Relaxed structures from a DFT study of one Sn atom on free-standing monolayer 1H-MoS2 with one S vacancy in the upper face

They can include metastable forms and reference structures, such as a clean host or a free molecule. Learned potentials proposed many of the starting structures, and made any amorphous part.

A slab (Mo27S53Sn), relaxed in r2SCAN+rVV10:
81
Lattice="14.2758 8.2421 0 -14.2758 8.2421 0 0 0 17" pbc="T T F"
S -0.001 0.021 6.549
S -4.762 2.771 6.605
S -1.593 2.784 6.562
S 1.591 2.784 6.562
S 4.759 2.771 6.604
S -9.512 5.512 6.6
S -6.343 5.517 6.609
S -3.176 5.519 6.606
S -0.001 5.525 6.6
S 3.174 5.519 6.606
S 6.341 5.517 6.609
S 9.509 5.513 6.6
S -11.088 8.262 6.561
S -7.928 8.266 6.606
S -4.759 8.264 6.614
S -1.588 8.266 6.609
S 1.586 8.266 6.609
S 4.757 8.264 6.614
S 7.926 8.266 6.606
S 11.086 8.262 6.561
S -6.347 11.009 6.609
S -3.174 11.008 6.606
S -0.001 11.009 6.605
S 3.172 11.008 6.606
S 6.345 11.009 6.609
S -1.596 13.746 6.563
S 1.594 13.746 6.562
Mo -1.58 0.933 8.08
Mo 1.578 0.933 8.08
Mo -0.001 3.673 8.135
Mo -11.116 6.439 8.135
Mo 11.114 6.439 8.135
Mo -0.001 14.683 8.082
Mo -6.345 3.685 8.165
Mo -3.168 3.679 8.152
Mo 3.165 3.679 8.152
Mo 6.343 3.685 8.165
Mo -7.933 6.433 8.161
Mo -4.758 6.431 8.168
Mo -1.587 6.431 8.162
Mo 1.585 6.431 8.162
Mo 4.756 6.431 8.168
Mo 7.931 6.433 8.161
Mo -9.526 9.178 8.152
Mo -6.348 9.18 8.168
Mo -3.172 9.182 8.168
Mo -0.001 9.181 8.165
Mo 3.17 9.182 8.168
Mo 6.346 9.18 8.168
Mo 9.524 9.178 8.152
Mo -4.758 11.928 8.161
Mo -1.585 11.935 8.153
Mo 1.583 11.935 8.153
Mo 4.756 11.928 8.161
S -1.557 2.725 9.689
S 1.555 2.725 9.689
S -4.751 2.764 9.711
S 4.749 2.764 9.711
S -9.532 5.525 9.705
S -6.348 5.516 9.722
S -3.167 5.506 9.718
S -0.001 5.5 9.706
S 3.165 5.506 9.718
S 6.346 5.516 9.722
S 9.53 5.525 9.705
S -11.157 8.26 9.688
S -7.944 8.264 9.717
S -4.76 8.264 9.725
S -1.586 8.262 9.722
S 1.584 8.262 9.722
S 4.758 8.264 9.725
S 7.942 8.264 9.718
S 11.155 8.26 9.688
S -6.345 11.014 9.721
S -3.167 11.022 9.718
S -0.001 11.021 9.712
S 3.165 11.022 9.718
S 6.343 11.014 9.722
S -1.564 13.806 9.689
S 1.562 13.807 9.689
Sn -0.001 0.022 10.451

A slab (Mo27S53Sn), relaxed in r2SCAN+rVV10:
81
Lattice="14.2758 8.2421 0 -14.2758 8.2421 0 0 0 17" pbc="T T F"
Sn -0.001 14.67 6.008
S -1.688 13.684 7.727
S 1.686 13.683 7.728
S -0.002 0.075 7.755
S -1.611 2.787 7.788
S 1.608 2.787 7.787
S -9.468 5.491 7.838
S 9.467 5.491 7.838
S -11.032 8.258 7.756
S 11.03 8.258 7.756
S -3.192 10.962 7.849
S -0.001 10.951 7.821
S 3.19 10.962 7.849
S -4.774 2.761 7.856
S 4.772 2.761 7.856
S -6.327 5.495 7.873
S -3.176 5.503 7.866
S -0.001 5.505 7.852
S 3.174 5.503 7.866
S 6.325 5.496 7.873
S -7.9 8.246 7.859
S -4.756 8.236 7.88
S -1.592 8.231 7.867
S 1.59 8.231 7.867
S 4.754 8.236 7.88
S 7.898 8.245 7.859
S -6.349 10.986 7.87
S 6.347 10.986 7.87
Mo -0.001 14.656 9.212
Mo -11.088 6.444 9.337
Mo 11.086 6.444 9.337
Mo -12.651 9.145 9.256
Mo 12.648 9.145 9.257
Mo -0.001 3.64 9.367
Mo -6.346 3.664 9.426
Mo -3.168 3.656 9.399
Mo 3.166 3.656 9.398
Mo 6.344 3.664 9.426
Mo -7.918 6.414 9.415
Mo -4.75 6.407 9.437
Mo -1.584 6.403 9.421
Mo 1.582 6.403 9.421
Mo 4.748 6.407 9.437
Mo 7.916 6.414 9.416
Mo -9.512 9.157 9.387
Mo -6.338 9.16 9.432
Mo -3.169 9.157 9.426
Mo -0.001 9.155 9.409
Mo 3.167 9.157 9.426
Mo 6.336 9.16 9.432
Mo 9.509 9.157 9.387
Mo -4.756 11.912 9.408
Mo -1.576 11.901 9.36
Mo 1.574 11.901 9.36
Mo 4.754 11.912 9.408
S -1.535 13.832 10.847
S 1.533 13.833 10.848
S -1.547 2.65 10.903
S 1.545 2.649 10.902
S -9.545 5.521 10.94
S 9.543 5.521 10.941
S -11.178 8.241 10.902
S 11.175 8.241 10.902
S -0.001 11.023 10.939
S -6.345 5.494 10.987
S -3.157 5.47 10.981
S -0.001 5.452 10.956
S 3.155 5.469 10.981
S 6.343 5.494 10.987
S -7.946 8.246 10.973
S -4.75 8.245 10.992
S -1.578 8.241 10.978
S 1.576 8.241 10.978
S 4.748 8.245 10.992
S 7.944 8.245 10.973
S -9.534 10.975 10.961
S -6.335 11 10.98
S -3.146 11.019 10.955
S 3.144 11.019 10.956
S 6.333 11 10.98
S 9.532 10.975 10.962

A slab (Mo27S53Sn), relaxed in r2SCAN+rVV10:
81
Lattice="14.2758 8.2421 0 -14.2758 8.2421 0 0 0 17" pbc="T T F"
Sn -0.686 15.029 5.845
S -1.626 2.782 7.943
S 11.045 8.264 7.95
S 14.239 8.261 7.919
S -1.612 13.746 7.945
S 1.601 13.709 7.946
S 1.593 2.744 7.97
S -4.786 2.765 8.017
S 4.752 2.757 8.026
S -9.508 5.494 8.012
S -6.353 5.505 8.032
S -3.191 5.513 8.02
S -0.01 5.507 8.009
S 3.163 5.496 8.031
S 6.324 5.501 8.038
S 9.489 5.507 8.012
S -1.598 8.247 8.025
S 1.582 8.243 8.032
S 4.744 8.243 8.045
S -11.099 8.262 7.961
S -7.937 8.254 8.027
S -4.774 8.251 8.036
S 7.9 8.252 8.027
S -6.359 10.998 8.034
S -3.189 10.985 8.014
S 0.004 10.977 8.009
S 3.169 10.983 8.028
S 6.332 10.991 8.036
Mo -1.606 0.943 9.441
Mo -0.017 3.638 9.525
Mo -11.127 6.423 9.529
Mo 11.096 6.459 9.53
Mo -12.732 9.114 9.471
Mo -1.579 11.91 9.539
Mo 0.071 14.68 9.454
Mo 3.15 3.65 9.57
Mo -6.358 3.673 9.586
Mo -3.179 3.668 9.557
Mo 6.331 3.669 9.591
Mo -7.942 6.422 9.581
Mo -4.768 6.418 9.59
Mo -1.598 6.411 9.575
Mo 1.572 6.406 9.581
Mo 4.74 6.409 9.598
Mo 7.919 6.42 9.582
Mo -9.543 9.162 9.567
Mo -6.359 9.168 9.591
Mo -3.181 9.169 9.583
Mo -0.008 9.162 9.579
Mo 3.158 9.162 9.595
Mo 6.331 9.164 9.597
Mo 9.506 9.171 9.562
Mo -4.76 11.921 9.574
Mo 1.577 11.923 9.564
Mo 4.745 11.914 9.583
S -1.53 13.827 11.033
S -1.56 2.685 11.078
S 1.518 2.654 11.076
S 4.729 2.741 11.135
S -4.755 2.751 11.127
S -9.552 5.52 11.117
S -6.359 5.505 11.144
S -3.174 5.485 11.134
S -0.015 5.458 11.112
S 3.143 5.473 11.142
S 6.337 5.5 11.149
S 9.539 5.525 11.115
S -11.208 8.236 11.084
S -1.594 8.244 11.135
S 1.567 8.24 11.143
S -7.963 8.252 11.139
S -4.766 8.254 11.145
S 7.938 8.251 11.14
S 11.174 8.27 11.076
S -6.346 11.006 11.141
S -3.158 11.021 11.123
S -0.015 11.016 11.12
S 3.149 11.012 11.139
S 6.33 11.003 11.147
S 1.555 13.821 11.101
S 4.743 8.245 11.155

A slab (Mo27S53Sn), relaxed in r2SCAN+rVV10:
81
Lattice="14.2758 8.2421 0 -14.2758 8.2421 0 0 0 17" pbc="T T F"
Sn 0.927 1.308 5.85
S -1.639 2.8 7.933
S 14.229 8.25 7.912
S 1.596 13.698 7.93
S 1.562 2.74 7.962
S -4.786 2.763 8.011
S -6.357 5.508 8.03
S -3.201 5.524 8.019
S -0.023 5.518 8.003
S 3.168 5.503 8.015
S 6.336 5.498 8.028
S 9.505 5.499 8.01
S 1.576 8.245 8.023
S 4.751 8.242 8.031
S 7.913 8.246 8.018
S -11.108 8.252 7.966
S -7.945 8.253 8.03
S -4.778 8.259 8.04
S -1.607 8.259 8.027
S 11.064 8.256 7.95
S -9.513 10.99 8.018
S -6.354 10.995 8.035
S -3.186 10.996 8.022
S -0.011 10.984 8.01
S 3.17 10.976 8.014
S 6.336 10.988 8.025
S -1.595 13.727 7.957
S 4.765 13.73 8.005
Mo -1.591 0.973 9.435
Mo 0.059 14.67 9.433
Mo -0.048 3.652 9.524
Mo 3.163 3.652 9.547
Mo 11.12 6.436 9.526
Mo -12.739 9.082 9.485
Mo 3.145 14.655 9.522
Mo -6.359 3.671 9.58
Mo -3.187 3.675 9.554
Mo 6.332 3.667 9.585
Mo -7.95 6.418 9.58
Mo -4.775 6.424 9.591
Mo -1.604 6.421 9.572
Mo 1.572 6.404 9.568
Mo 4.746 6.408 9.583
Mo 7.928 6.419 9.576
Mo -9.554 9.16 9.572
Mo -6.365 9.169 9.595
Mo -3.185 9.175 9.59
Mo -0.011 9.164 9.577
Mo 3.161 9.158 9.582
Mo 6.338 9.159 9.585
Mo 9.515 9.167 9.552
Mo -4.763 11.92 9.58
Mo -1.585 11.926 9.553
Mo 1.579 11.914 9.55
Mo 4.745 11.905 9.572
S 1.514 2.662 11.049
S -4.758 2.748 11.12
S -1.571 2.699 11.085
S 4.721 2.747 11.129
S -6.365 5.502 11.142
S -3.179 5.491 11.133
S -0.018 5.468 11.107
S 3.148 5.469 11.124
S 6.34 5.501 11.138
S 9.547 5.527 11.113
S -11.217 8.217 11.099
S -7.972 8.249 11.14
S -1.595 8.249 11.138
S 1.571 8.236 11.132
S 4.748 8.241 11.141
S 7.946 8.25 11.131
S -4.773 8.257 11.15
S 11.188 8.27 11.059
S -6.353 11.007 11.145
S -3.165 11.025 11.134
S -0.007 11.014 11.118
S 3.151 11.005 11.128
S 6.331 10.996 11.136
S 4.717 13.749 11.111
S -1.516 13.834 11.052
S 1.548 13.807 11.079

A slab (Mo27S53Sn), relaxed in r2SCAN+rVV10:
81
Lattice="14.2758 8.2421 0 -14.2758 8.2421 0 0 0 17" pbc="T T F"
S 0.002 16.481 5.482
Sn 14.273 8.241 7.691
S -4.763 2.749 8.403
S -1.593 2.719 8.356
S 1.591 2.719 8.356
S 4.761 2.75 8.402
S -9.52 5.496 8.391
S -6.347 5.497 8.406
S -3.176 5.488 8.402
S -0.001 5.492 8.391
S 3.174 5.488 8.401
S 6.345 5.497 8.406
S 9.519 5.496 8.391
S -7.937 8.248 8.402
S -4.76 8.242 8.411
S -1.588 8.24 8.405
S 1.586 8.24 8.405
S 4.757 8.242 8.411
S 7.934 8.247 8.402
S -11.125 8.261 8.356
S 11.122 8.261 8.356
S -6.343 10.99 8.406
S -3.167 10.991 8.401
S -0.001 10.986 8.402
S 3.164 10.991 8.402
S 6.342 10.99 8.406
S -1.56 13.746 8.356
S 1.558 13.746 8.355
Mo 1.531 0.884 9.889
Mo -0.001 3.624 9.915
Mo 3.163 3.646 9.95
Mo -11.138 6.43 9.915
Mo 11.136 6.43 9.915
Mo 12.742 9.126 9.889
Mo -9.536 9.159 9.95
Mo -1.577 11.921 9.95
Mo 1.575 11.921 9.95
Mo -0.001 14.715 9.891
Mo -3.165 3.646 9.95
Mo -6.347 3.664 9.961
Mo 6.345 3.664 9.961
Mo -7.941 6.416 9.955
Mo -4.758 6.406 9.964
Mo -1.587 6.4 9.955
Mo 1.584 6.4 9.955
Mo 4.756 6.406 9.963
Mo 7.939 6.415 9.955
Mo -6.351 9.159 9.963
Mo -3.17 9.162 9.963
Mo -0.001 9.157 9.96
Mo 3.167 9.162 9.963
Mo 6.348 9.159 9.964
Mo 9.534 9.159 9.95
Mo -4.75 11.911 9.955
Mo 4.749 11.911 9.955
S -4.749 2.741 11.51
S -1.541 2.67 11.474
S 1.539 2.67 11.474
S 4.747 2.741 11.509
S -9.553 5.515 11.492
S -6.354 5.498 11.515
S -3.165 5.475 11.513
S -0.001 5.454 11.492
S 3.163 5.475 11.512
S 6.352 5.497 11.515
S 9.551 5.515 11.492
S -11.194 8.24 11.474
S -7.953 8.245 11.513
S -4.759 8.243 11.519
S -1.585 8.234 11.515
S 1.583 8.234 11.515
S 4.757 8.242 11.518
S 7.951 8.245 11.513
S 11.191 8.24 11.475
S -6.339 10.996 11.515
S -3.16 11.007 11.513
S -0.001 11.002 11.509
S 3.158 11.007 11.512
S 6.337 10.995 11.515
S -1.544 13.815 11.474
S 1.543 13.815 11.475

A slab (Mo27S53Sn), relaxed in r2SCAN+rVV10:
81
Lattice="14.2758 8.2421 0 -14.2758 8.2421 0 0 0 17" pbc="T T F"
S 2.139 13.436 6.649
S -2.036 13.629 6.701
S 1.57 2.946 7.036
S -0.025 10.864 7.015
S -9.372 5.472 7.14
S 9.374 5.483 7.121
S 1.592 8.205 7.145
S -11.078 8.272 7.114
S 11.01 8.346 7.099
S 3.305 10.839 7.093
S -3.262 10.923 7.117
S -4.775 2.797 7.22
S -1.639 2.809 7.162
S -6.326 5.517 7.236
S -3.209 5.521 7.222
S -0.045 5.539 7.182
S 3.182 5.544 7.175
S 6.314 5.475 7.206
S -4.807 8.241 7.233
S -1.651 8.218 7.169
S 4.798 8.204 7.187
S 7.902 8.248 7.198
S -7.956 8.277 7.23
S -9.516 10.986 7.203
S -6.385 10.972 7.214
S 6.398 10.975 7.196
S -0.018 0.075 7.363
Sn 0.092 13.991 7.582
Mo 1.648 11.764 8.526
Mo -1.607 11.884 8.54
Mo 1.642 1.155 8.579
Mo 10.991 6.491 8.572
Mo 3.235 14.576 8.62
Mo -0.016 3.698 8.709
Mo 3.168 3.719 8.709
Mo 1.571 6.421 8.73
Mo 7.896 6.402 8.748
Mo -0.02 9.138 8.665
Mo 3.193 9.107 8.712
Mo -3.199 9.174 8.745
Mo 9.488 9.184 8.741
Mo 12.582 9.208 8.671
Mo -4.772 11.918 8.715
Mo 4.788 11.88 8.708
Mo -6.348 3.681 8.785
Mo -3.18 3.701 8.773
Mo 6.326 3.66 8.776
Mo -7.927 6.427 8.77
Mo -4.767 6.432 8.804
Mo -1.617 6.433 8.76
Mo 4.755 6.409 8.764
Mo -9.584 9.157 8.754
Mo -6.374 9.17 8.797
Mo 6.343 9.152 8.763
Mo 0.56 15.582 9.562
S -1.416 14.012 9.928
S -0.007 11.036 10.114
S 9.559 5.53 10.242
S 11.111 8.227 10.246
S 3.152 10.959 10.212
S -3.111 11.076 10.226
S 1.726 13.573 10.197
S -1.559 2.712 10.288
S 4.702 2.75 10.302
S -4.758 2.756 10.326
S 1.567 2.799 10.252
S -3.169 5.513 10.35
S -0.015 5.508 10.289
S 3.149 5.513 10.302
S 6.335 5.492 10.33
S -11.407 8.143 10.261
S 4.75 8.237 10.315
S 7.928 8.237 10.314
S -8.004 8.26 10.334
S -4.762 8.281 10.346
S -1.584 8.284 10.287
S 1.556 8.258 10.264
S -6.333 11.02 10.323
S 6.328 10.989 10.316
S 4.739 13.726 10.261
S -6.362 5.514 10.351
